Relaxed crystal structures

Ba4Sb2S (I-42d), relaxed in r2SCAN+rVV10:
{"group": "I-42d", "cell": {"a": 10.169, "c": 10.288}, "sites": [["Ba", "16e", 0.0698, 0.8116, 0.3031], ["Sb", "8d", 0.6235, 0.25, 0.125], ["S", "4a", 0, 0, 0]]}

BaZrSe3 (Pnma), relaxed in r2SCAN+rVV10:
{"group": "Pnma", "cell": {"a": 7.475, "b": 10.418, "c": 7.222}, "sites": [["Ba", "4c", 0.0668, 0.25, 0.4821], ["Zr", "4a", 0, 0, 0], ["Se", "4c", 0.496, 0.25, 0.5733], ["Se", "8d", 0.2018, 0.5375, 0.6999]]}

Y2ZrS5 (Pnma), relaxed in r2SCAN+rVV10:
{"group": "Pnma", "cell": {"a": 11.539, "b": 7.734, "c": 7.238}, "sites": [["Y", "8d", 0.1787, 0.9975, 0.0221], ["Zr", "4c", 0.0063, 0.25, 0.5777], ["S", "8d", 0.4057, 0.0374, 0.1611], ["S", "4c", 0.1817, 0.25, 0.331], ["S", "4c", 0.5029, 0.25, 0.5504], ["S", "4c", 0.2913, 0.25, 0.8093]]}

BaZrSeS2 (Pnma), relaxed in r2SCAN+rVV10:
{"group": "Pnma", "cell": {"a": 8.704, "b": 3.931, "c": 14.717}, "sites": [["Ba", "4c", 0.0764, 0.25, 0.1733], ["Zr", "4c", 0.3266, 0.25, 0.9382], ["S", "4c", 0.2065, 0.25, 0.7893], ["S", "4c", 0.3323, 0.25, 0.5016], ["Se", "4c", 0.469, 0.25, 0.1086]]}

BaZrSe2S (Pnma), relaxed in r2SCAN+rVV10:
{"group": "Pnma", "cell": {"a": 8.852, "b": 4.003, "c": 14.841}, "sites": [["Ba", "4c", 0.0711, 0.25, 0.1777], ["Zr", "4c", 0.3332, 0.25, 0.9355], ["S", "4c", 0.2122, 0.25, 0.7887], ["Se", "4c", 0.3353, 0.25, 0.5041], ["Se", "4c", 0.4693, 0.25, 0.1074]]}

BaZrSe3 (Pnma), relaxed in r2SCAN:
{"group": "Pnma", "cell": {"a": 7.507, "b": 10.456, "c": 7.267}, "sites": [["Ba", "4c", 0.0657, 0.25, 0.4826], ["Zr", "4a", 0, 0, 0], ["Se", "4c", 0.495, 0.25, 0.5725], ["Se", "8d", 0.2031, 0.5373, 0.7016]]}
